Relaxed point defects in KRbTe2Ta2O12 (Imm2)

Each is one defect in a periodic cell, named by the atoms that it adds and removes. Nearby atoms may have rearranged, and its site needn't be the most stable one. Unless it was free, the lattice is the bulk crystal's, which may come from another functional.

One O vacancy (K4O47Rb4Ta8Te8), relaxed in HSE06:
71
Lattice="-7.3108 -7.1944 0 0 -14.3888 0 -7.3108 -7.1944 10.2618" pbc="T T T"
Te -0.085 -8.979 0.017
Te -0.032 -5.376 0.016
Te -7.346 -19.832 0.075
O -7.462 -17.913 0.747
O -7.349 -10.76 0.716
O -1.755 -13.003 1.086
K -3.66 -10.974 1.075
O -6.015 -8.478 1.18
O -1.53 -8.491 1.173
O -1.446 -5.721 1.241
O -6.089 -15.763 1.315
O -6.041 -12.943 1.327
O -1.417 -1.414 1.253
K -3.289 -3.445 1.422
O -3.851 -6.998 1.83
O -3.806 -14.458 1.898
Ta -1.963 -14.316 2.461
Ta -1.938 -7.141 2.518
Ta -5.593 -14.395 2.619
Ta -5.517 -7.339 2.682
O -7.354 -21.272 2.903
O -7.471 -14.367 3.228
O -9.676 -22.959 3.832
O -9.687 -20.156 3.836
O -9.824 -15.751 3.779
O -9.739 -12.94 3.824
O -5.109 -15.75 3.949
O -5.081 -12.981 3.91
O -5.184 -8.665 3.934
O -5.141 -5.805 3.868
Rb -7.371 -17.989 3.963
Rb -7.374 -10.988 4.04
O -3.742 -17.964 4.384
O -3.721 -10.779 4.429
Te -3.675 -16.17 5.135
Te -3.691 -12.589 5.137
Te -3.754 -5.37 5.108
Te -3.691 -9.004 5.175
O -11.085 -14.383 5.805
O -10.95 -21.568 5.861
O -9.586 -23.811 6.333
O -9.606 -19.353 6.344
O -9.583 -16.537 6.342
O -9.668 -12.219 6.34
O -5.094 -19.372 6.356
O -4.986 -16.55 6.431
O -5.028 -12.209 6.413
O -5.043 -9.376 6.42
K -7.178 -14.663 6.641
K -7.192 -21.407 6.692
O -7.31 -17.907 6.999
O -7.31 -10.833 7.037
Ta -9.143 -10.832 7.646
Ta -12.791 -18.003 7.739
Ta -9.1 -17.991 7.688
Ta -12.796 -25.183 7.774
O -10.967 -10.819 8.35
O -10.958 -17.976 8.352
O -13.265 -26.622 8.938
O -8.702 -16.515 8.947
Rb -10.888 -21.622 9.015
O -8.593 -19.342 8.97
O -13.305 -16.598 9.009
Rb -10.904 -14.381 8.975
O -8.665 -12.233 8.974
O -8.756 -9.475 9.014
O -13.305 -23.773 9.051
O -13.244 -19.382 9.07
O -7.503 -21.653 9.421
O -7.319 -14.37 9.57
Te -7.392 -8.979 10.216
